Relaxed structures from a DFT study of W substituting for Rh at the Σ3 (112)[1-10] symmetric tilt grain boundary in CsCl-type RhAl

They can include metastable forms and reference structures, such as a clean host or a free molecule. Learned potentials proposed many of the starting structures, and made any amorphous part.

A slab (Al96Rh95W, net moment 2.2 μB), relaxed in r2SCAN with the first 24 atoms held:
192
Lattice="8.4246 5.159 0 -8.4246 5.159 0 0 0 41.01" pbc="T T F"
Rh -4.213 4.344 18.525
Rh 0 4.344 18.525
Rh 4.213 4.344 18.525
Rh 0 9.503 18.525
Al 0 1.785 18.557
Al -4.212 6.944 18.557
Al 0 6.944 18.557
Al 4.212 6.944 18.557
Rh -2.107 2.648 19.896
Rh 2.106 2.648 19.896
Al -6.319 5.22 19.896
Al -2.106 5.22 19.896
Al 2.106 5.22 19.896
Al 6.318 5.22 19.896
Rh -2.106 7.807 19.896
Rh 2.106 7.807 19.896
Al 0 1.784 21.236
Al -4.212 6.943 21.236
Al 0 6.943 21.236
Al 4.212 6.943 21.236
Rh -4.213 4.344 21.27
Rh 0 4.344 21.27
Rh 4.213 4.344 21.27
Rh 0 9.503 21.27
Al -4.217 3.421 6.513
Al -0.005 3.421 6.513
Al 4.207 3.42 6.513
Al -0.005 8.579 6.513
Rh -0.005 0.831 6.588
Rh -4.217 5.99 6.588
Rh -0.005 5.99 6.588
Rh 4.207 5.99 6.588
Al -2.112 1.673 7.527
Al 2.101 1.673 7.527
Al -2.112 6.832 7.527
Al 2.101 6.832 7.527
Rh -6.323 4.228 7.652
Rh -2.111 4.228 7.652
Rh 2.101 4.228 7.652
Rh 6.313 4.228 7.652
Rh -0.007 2.566 8.915
Al -4.219 5.152 8.858
Al -0.006 5.152 8.858
Al 4.206 5.152 8.858
Rh -4.219 7.725 8.915
Rh -0.007 7.725 8.915
Rh 4.206 7.725 8.915
Al -0.007 10.311 8.858
Al -2.113 3.438 10.039
Al 2.1 3.438 10.039
Al -2.113 8.597 10.039
Al 2.1 8.597 10.039
Rh -6.325 6.021 10.101
Rh -2.112 6.021 10.101
Rh 2.1 6.021 10.101
Rh 6.312 6.021 10.101
Al -0.006 1.72 11.295
Rh -4.218 4.299 11.305
Rh -0.006 4.299 11.305
Rh 4.206 4.299 11.305
Al -4.218 6.879 11.295
Al -0.006 6.879 11.295
Al 4.207 6.879 11.295
Rh -0.006 9.458 11.305
Rh -2.111 2.598 12.522
Rh 2.101 2.598 12.522
Al -6.323 5.17 12.501
Al -2.111 5.17 12.501
Al 2.101 5.17 12.501
Al 6.314 5.17 12.501
Rh -2.112 7.757 12.522
Rh 2.101 7.757 12.522
Rh -0.004 0.873 13.721
Al -4.216 3.46 13.721
Al -0.004 3.46 13.721
Al 4.208 3.46 13.721
Rh -4.216 6.032 13.722
Rh -0.004 6.032 13.722
Rh 4.208 6.032 13.721
Al -0.004 8.619 13.721
Al -2.109 1.742 14.948
Al 2.103 1.742 14.948
Rh -6.321 4.328 14.945
Rh -2.109 4.328 14.945
Rh 2.103 4.328 14.945
Rh 6.315 4.328 14.946
Al -2.109 6.901 14.948
Al 2.103 6.901 14.948
Rh -4.214 2.606 16.123
Rh -0.002 2.606 16.123
Rh 4.21 2.606 16.123
Rh -0.002 7.765 16.123
Al -0.002 0.032 16.169
Al -4.214 5.191 16.169
Al -0.002 5.191 16.169
Al 4.21 5.191 16.169
Al -2.107 3.475 17.414
Al 2.105 3.475 17.414
Rh -6.32 6.068 17.387
Rh -2.107 6.068 17.387
Rh 2.105 6.069 17.387
Rh 6.317 6.069 17.387
Al -2.107 8.634 17.413
Al 2.105 8.634 17.413
Al -2.107 3.475 22.376
Al 2.105 3.475 22.377
Rh -6.32 6.068 22.406
Rh -2.107 6.069 22.406
Rh 2.105 6.068 22.406
Rh 6.317 6.068 22.407
Al -2.107 8.634 22.377
Al 2.105 8.634 22.377
Al -0.002 0.033 23.625
Al -4.215 5.192 23.624
Al -0.002 5.192 23.624
Al 4.21 5.192 23.625
Rh -4.214 2.606 23.671
Rh -0.002 2.606 23.671
Rh 4.21 2.607 23.671
Rh -0.001 7.766 23.671
Al -2.109 1.741 24.842
Al 2.102 1.741 24.841
Rh -2.109 4.325 24.849
Al -2.109 6.9 24.84
Al 2.104 6.9 24.841
Rh -6.321 4.325 24.852
Rh 2.103 4.325 24.852
Rh 6.315 4.324 24.851
Rh -0.005 0.877 26.072
Al -4.216 3.462 26.074
Al -0.004 3.462 26.074
Al 4.208 3.463 26.075
Rh -4.217 6.037 26.07
Rh -0.004 6.037 26.071
Rh 4.209 6.036 26.073
Al -0.003 8.622 26.075
Rh -2.111 2.594 27.281
Rh 2.099 2.594 27.281
Al -6.323 5.174 27.284
Al -2.112 5.17 27.273
Al 2.101 5.174 27.284
Al 6.313 5.173 27.281
Rh -2.111 7.753 27.279
Rh 2.103 7.753 27.281
Al -0.005 1.73 28.512
Rh -4.218 4.315 28.491
Rh -0.008 4.315 28.49
Rh 4.205 4.316 28.492
Al -4.222 6.888 28.504
Al -0.002 6.888 28.504
Al 4.206 6.889 28.512
Rh -0.005 9.474 28.492
Al -2.113 3.436 29.723
Al 2.094 3.441 29.713
Rh -6.324 6.02 29.706
Rh -2.113 6.014 29.687
Rh 2.098 6.02 29.705
Rh 6.312 6.019 29.699
Al -2.113 8.602 29.713
Al 2.105 8.6 29.714
Rh -4.218 2.582 30.913
Rh -0.008 2.583 30.913
Rh 4.193 2.58 30.898
Rh 0.004 7.739 30.898
Al -4.213 5.161 30.984
Al -0.015 5.161 30.983
Al 4.205 5.159 30.973
Al 8.418 5.158 30.973
Al -2.114 1.69 32.138
Rh -6.302 4.299 32.096
Rh -2.114 4.28 32.111
Rh 2.075 4.299 32.094
Rh 6.311 4.261 32.101
Al -2.113 6.866 32.077
Al 2.111 1.71 32.163
Al 2.087 6.869 32.164
Rh -0.002 0.79 33.35
Al 4.176 3.444 33.439
Rh 4.201 5.949 33.352
Rh -4.128 6.009 33.397
Rh -0.097 6.01 33.395
Al 0.02 8.602 33.444
Al -4.22 3.389 33.498
Al -0.005 3.388 33.496
Rh -2.113 2.45 34.411
Rh 2.112 2.569 34.42
Rh 2.088 7.729 34.421
Al -6.291 5.17 34.487
Al 2.065 5.169 34.486
Al -2.111 4.898 34.604
Al 6.314 5.041 34.572
W -2.116 7.501 34.607
